Relaxed structures: Im-3m Ta(100) on Fm-3m KCl(100)

9 cells of Ta(100) on 5 of KCl(100), with [010] along [01-3]; the film is strained by −0.1% and −0.1% in the plane and +0.3% along its normal. The learned potential PET-MAD placed the film on the substrate, for up to three pairs of terminations. DFT then relaxed up to 6 Å on each side of the interface, with the rest of the substrate held and the rest of the film rigid, and the same atoms of each slab alone.

The interface (Cl30K30Ta63), relaxed in r2SCAN+rVV10:
123
Lattice="4.4126 8.8252 0 -8.8252 4.4126 0 0 0 43.2" pbc="T T F"
Cl -0.002 0.002 7.461
K -2.207 2.208 7.487
Cl -4.415 4.414 7.461
Cl -0.002 4.414 7.461
K -6.62 6.621 7.487
K -2.207 6.621 7.487
K 2.205 6.621 7.487
Cl -4.415 8.827 7.461
Cl -0.002 8.827 7.461
K -2.207 11.033 7.487
Cl -2.204 2.209 10.579
K -8.818 4.418 10.579
K -4.405 4.418 10.579
K 0.007 4.418 10.579
Cl -6.617 6.622 10.579
Cl -2.204 6.622 10.579
Cl 2.209 6.622 10.579
K -4.405 8.83 10.579
K 0.007 8.83 10.579
Cl -2.204 11.035 10.579
Cl 0 0 13.703
K -2.206 2.206 13.703
Cl -4.413 4.413 13.703
Cl 0 4.413 13.703
K -6.619 6.619 13.703
K -2.206 6.619 13.703
K 2.206 6.619 13.703
Cl -4.413 8.825 13.703
Cl 0 8.825 13.703
K -2.206 11.031 13.703
K 0 0 16.823
Cl -2.206 2.206 16.823
K -4.413 4.413 16.823
K 0 4.413 16.823
Cl -6.619 6.619 16.823
Cl -2.206 6.619 16.823
Cl 2.206 6.619 16.823
K -4.413 8.825 16.823
K 0 8.825 16.823
Cl -2.206 11.031 16.823
K -2.213 6.619 19.791
Cl -4.442 4.405 19.922
Cl 0.001 4.39 19.922
Cl -4.426 8.848 19.922
Cl 0.016 8.833 19.922
K -2.224 2.21 20.013
K -6.621 6.631 20.013
K 2.196 6.608 20.012
Cl 4.406 8.826 19.963
K -2.202 11.028 20.012
Cl -2.219 6.62 22.693
K -4.329 4.477 23.033
K -0.075 4.512 23.034
K -4.361 8.732 23.034
K -0.107 8.762 23.034
K 4.401 8.826 23.046
Cl -2.371 2.052 23.291
Cl 2.349 6.47 23.284
Cl -6.787 6.774 23.29
Cl -2.066 11.189 23.288
Ta -2.88 1.506 26.114
Ta 2.894 5.96 26.116
Ta -7.337 7.284 26.114
Ta -1.562 11.74 26.114
Ta -1.508 4.446 26.291
Ta -4.4 5.909 26.29
Ta -0.044 7.337 26.292
Ta -2.935 8.802 26.291
Ta 4.397 8.831 26.343
Ta -0.737 2.224 27.682
Ta -3.719 3.649 27.657
Ta -6.621 5.14 27.682
Ta 0.751 5.126 27.659
Ta -2.222 6.624 27.743
Ta -5.194 8.12 27.658
Ta 2.178 8.107 27.682
Ta -0.724 9.597 27.657
Ta -3.705 11.023 27.682
Ta 1.461 2.951 29.336
Ta -1.479 4.41 29.328
Ta -4.435 5.881 29.328
Ta 2.922 5.882 29.335
Ta -0.008 7.366 29.328
Ta -2.964 8.838 29.328
Ta 4.397 8.83 29.312
Ta 1.452 10.304 29.336
Ta -1.482 11.767 29.336
Ta -0.751 2.21 31.022
Ta -3.693 3.681 31.022
Ta -6.635 5.152 31.022
Ta 0.72 5.152 31.022
Ta -2.222 6.623 31.022
Ta -5.164 8.094 31.022
Ta 2.19 8.094 31.022
Ta -0.751 9.565 31.022
Ta -3.693 11.035 31.022
Ta 1.453 2.944 32.703
Ta -1.489 4.415 32.703
Ta -4.43 5.886 32.703
Ta 2.924 5.886 32.703
Ta -0.018 7.357 32.703
Ta -2.96 8.828 32.703
Ta 4.395 8.828 32.703
Ta 1.453 10.298 32.703
Ta -1.489 11.769 32.703
Ta -0.756 2.208 34.371
Ta -3.698 3.679 34.371
Ta -6.64 5.15 34.371
Ta 0.714 5.15 34.371
Ta -2.227 6.62 34.371
Ta -5.169 8.091 34.371
Ta 2.185 8.091 34.371
Ta -0.756 9.562 34.371
Ta -3.698 11.033 34.371
Ta 1.448 2.944 35.816
Ta -1.493 4.415 35.816
Ta -4.435 5.886 35.816
Ta 2.919 5.886 35.816
Ta -0.022 7.356 35.816
Ta -2.964 8.827 35.816
Ta 4.39 8.827 35.816
Ta 1.449 10.298 35.816
Ta -1.493 11.769 35.816

The strained slab of Im-3m Ta(100) alone (Ta63), relaxed in r2SCAN+rVV10:
63
Lattice="4.4126 8.8252 0 -8.8252 4.4126 0 0 0 23.04" pbc="T T F"
Ta -0.012 0.008 6.695
Ta -2.953 1.479 6.695
Ta -5.895 2.95 6.695
Ta 1.459 2.95 6.695
Ta -1.482 4.421 6.695
Ta -4.424 5.891 6.695
Ta 2.93 5.892 6.695
Ta -0.012 7.362 6.695
Ta -2.953 8.833 6.695
Ta -0.747 2.215 8.169
Ta -3.689 3.685 8.17
Ta -6.63 5.156 8.169
Ta 0.724 5.156 8.17
Ta -2.218 6.627 8.17
Ta -5.16 8.098 8.169
Ta 2.195 8.098 8.169
Ta -0.747 9.569 8.17
Ta -3.689 11.04 8.169
Ta -0.011 0.008 9.819
Ta -2.953 1.479 9.819
Ta -5.895 2.95 9.819
Ta 1.459 2.95 9.819
Ta -1.482 4.421 9.819
Ta -4.424 5.892 9.819
Ta 2.93 5.892 9.819
Ta -0.011 7.362 9.819
Ta -2.953 8.833 9.819
Ta -0.747 2.214 11.517
Ta -3.689 3.685 11.517
Ta -6.631 5.156 11.517
Ta 0.724 5.156 11.517
Ta -2.218 6.627 11.517
Ta -5.16 8.098 11.517
Ta 2.195 8.098 11.517
Ta -0.747 9.568 11.517
Ta -3.689 11.039 11.517
Ta -0.014 0.006 13.197
Ta -2.955 1.477 13.197
Ta -5.897 2.948 13.197
Ta 1.457 2.948 13.197
Ta -1.485 4.419 13.197
Ta -4.426 5.89 13.197
Ta 2.928 5.89 13.197
Ta -0.014 7.361 13.197
Ta -2.955 8.832 13.197
Ta -0.752 2.212 14.866
Ta -3.694 3.683 14.866
Ta -6.636 5.154 14.866
Ta 0.719 5.154 14.866
Ta -2.223 6.624 14.866
Ta -5.165 8.095 14.866
Ta 2.189 8.095 14.866
Ta -0.752 9.566 14.866
Ta -3.694 11.037 14.866
Ta 1.453 2.948 16.31
Ta -1.489 4.419 16.31
Ta -4.431 5.889 16.31
Ta 2.923 5.889 16.31
Ta -0.018 7.36 16.31
Ta -2.96 8.831 16.31
Ta 4.394 8.831 16.31
Ta 1.453 10.302 16.31
Ta -1.489 11.773 16.31
